Relaxed structures: Pm-3m ScPd3(111) on C2/c Nb2O5(100)

2 cells of ScPd3(111) on 2 of Nb2O5(100), with [10-1] along [001]; the film is strained by +0.2% and −1.1% in the plane and +0.6% along its normal. The learned potential PET-MAD placed the film on the substrate, for up to three pairs of terminations. DFT then relaxed up to 6 Å on each side of the interface, with the rest of the substrate held and the rest of the film rigid, and the same atoms of each slab alone.

The interface (24 Nb, 60 O, 36 Pd and 12 Sc atoms), relaxed in r2SCAN+rVV10:
132
Lattice="0 5.5447 0 -9.7361 0 0 0 0 44.8" pbc="T T F"
O -5.008 2.349 6.97
O -0.14 2.349 6.97
O -9.595 5.122 6.973
O -4.726 5.122 6.973
Nb -5.954 0.767 7.771
Nb -1.086 0.767 7.771
O -7.405 2.125 7.755
O -2.537 2.125 7.755
Nb -8.659 3.539 7.77
Nb -3.791 3.539 7.77
O -7.199 4.896 7.753
O -2.331 4.896 7.753
O -5.383 0.87 9.562
O -0.515 0.87 9.562
O -9.223 3.641 9.563
O -4.355 3.641 9.563
O -7.583 0.005 10.899
O -2.716 0.005 10.899
O -7.022 2.777 10.898
O -2.154 2.777 10.898
Nb -6.051 1.32 11.3
Nb -1.183 1.32 11.3
Nb -8.552 4.093 11.3
Nb -3.684 4.093 11.3
O -9.384 2.2 12.105
O -4.516 2.2 12.105
O -5.22 4.972 12.105
O -0.352 4.972 12.105
O -6.95 1.142 13.197
O -2.082 1.142 13.197
O -7.654 3.915 13.197
O -2.786 3.915 13.197
Nb -8.477 2.033 14.013
Nb -3.609 2.033 14.013
Nb -6.127 4.805 14.013
Nb -1.259 4.805 14.013
O -9.46 0.571 14.395
O -4.592 0.571 14.395
O -5.144 3.344 14.395
O -0.276 3.344 14.395
O -7.788 2.5 15.734
O -2.92 2.5 15.734
O -6.816 5.272 15.734
O -1.948 5.272 15.734
O -5.144 1.657 17.074
O -0.276 1.657 17.074
O -9.46 4.429 17.074
O -4.592 4.429 17.074
Nb -6.127 0.195 17.456
Nb -1.259 0.195 17.456
Nb -8.477 2.967 17.456
Nb -3.609 2.967 17.456
O -7.654 1.086 18.271
O -2.786 1.086 18.271
O -6.95 3.858 18.271
O -2.082 3.858 18.271
O -5.218 0.044 19.367
O -0.345 0.009 19.367
O -9.383 2.821 19.376
O -4.529 2.788 19.359
Nb -8.548 0.922 20.102
Nb -6.057 3.695 20.117
Nb -3.68 0.949 20.196
Nb -1.158 3.727 20.273
O -7.029 2.243 20.601
O -2.199 2.277 20.591
O -7.574 5.015 20.595
O -2.67 5.047 20.587
O -9.38 1.399 21.79
O -5.24 4.155 21.822
O -4.339 1.341 22.006
O -0.574 4.098 22.073
O -7.01 0.53 23.33
Nb -8.546 1.641 23.42
O -7.573 3.296 23.369
Nb -6.069 4.423 23.453
O -2.32 0.271 23.737
O -2.587 3.02 23.718
Nb -3.779 1.56 23.783
Nb -1.147 4.335 23.922
O -9.406 0.124 24.412
O -5.167 2.884 24.471
O -0.07 2.617 24.581
O -4.78 5.422 24.589
Sc -0.038 1.216 26.227
Sc -4.785 4.007 26.251
Pd -7.299 2.582 26.426
Pd -2.432 2.696 26.383
Pd -7.263 5.375 26.405
Pd -2.357 5.44 26.416
Pd -4.831 1.209 26.475
Pd -9.707 3.991 26.466
Pd -1.58 1.276 28.65
Pd -4.04 2.628 28.641
Pd -6.444 4.028 28.641
Pd -8.908 5.41 28.644
Sc -6.483 1.249 28.727
Pd -8.877 2.622 28.681
Sc -1.592 4.028 28.733
Pd -4.021 5.402 28.684
Pd -8.067 1.241 30.958
Sc -3.2 1.24 30.957
Pd -5.634 2.626 30.957
Pd -0.766 2.626 30.957
Sc -8.068 4.013 30.957
Pd -3.199 4.013 30.958
Pd -5.634 5.398 30.957
Pd -0.766 5.399 30.957
Sc -9.691 1.24 33.26
Pd -4.822 1.241 33.261
Pd -7.257 2.626 33.259
Pd -2.389 2.626 33.26
Pd -9.69 4.013 33.261
Sc -4.823 4.013 33.26
Pd -7.257 5.399 33.26
Pd -2.389 5.398 33.259
Pd -1.567 1.241 35.544
Pd -8.872 2.626 35.545
Pd -4.003 2.628 35.545
Pd -6.435 4.013 35.544
Pd -8.871 5.401 35.545
Pd -4.004 5.399 35.545
Sc -6.438 1.239 35.57
Sc -1.57 4.011 35.57
Sc -3.183 1.24 37.748
Sc -8.051 4.013 37.748
Pd -8.032 1.24 37.814
Pd -5.63 2.609 37.811
Pd -0.761 2.641 37.812
Pd -3.164 4.012 37.814
Pd -5.629 5.413 37.812
Pd -0.762 5.381 37.811

The strained slab of Pm-3m ScPd3(111) alone (36 Pd and 12 Sc atoms), relaxed in r2SCAN+rVV10:
48
Lattice="0 5.5447 0 -9.7361 0 0 0 0 25.6" pbc="T T F"
Pd -4.854 1.27 7.086
Pd -7.273 2.651 7.086
Pd -2.404 2.66 7.087
Pd -9.722 4.042 7.086
Pd -7.272 5.433 7.087
Pd -2.405 5.423 7.086
Sc -9.708 1.27 7.172
Sc -4.84 4.042 7.172
Sc -6.457 1.269 9.343
Sc -1.589 4.042 9.343
Pd -1.585 1.269 9.357
Pd -8.89 2.656 9.356
Pd -4.022 2.656 9.356
Pd -6.453 4.042 9.357
Pd -8.89 5.428 9.356
Pd -4.022 5.428 9.356
Pd -8.062 1.27 11.649
Sc -3.194 1.269 11.648
Pd -5.629 2.655 11.648
Pd -0.76 2.655 11.647
Sc -8.062 4.041 11.648
Pd -3.194 4.042 11.649
Pd -5.628 5.427 11.647
Pd -0.761 5.427 11.648
Pd -7.251 2.655 13.949
Pd -2.383 5.427 13.949
Sc -9.685 1.269 13.95
Pd -4.816 1.27 13.951
Pd -2.383 2.655 13.95
Pd -9.684 4.042 13.951
Sc -4.817 4.041 13.95
Pd -7.251 5.427 13.95
Pd -1.561 1.269 16.234
Pd -8.866 2.655 16.236
Pd -3.997 2.657 16.235
Pd -6.429 4.042 16.234
Pd -8.865 5.429 16.235
Pd -3.998 5.427 16.236
Sc -6.433 1.268 16.261
Sc -1.565 4.04 16.261
Sc -3.177 1.269 18.438
Sc -8.045 4.041 18.438
Pd -8.027 1.268 18.505
Pd -5.624 2.638 18.501
Pd -0.755 2.669 18.502
Pd -3.158 4.04 18.505
Pd -5.623 5.442 18.502
Pd -0.756 5.41 18.501
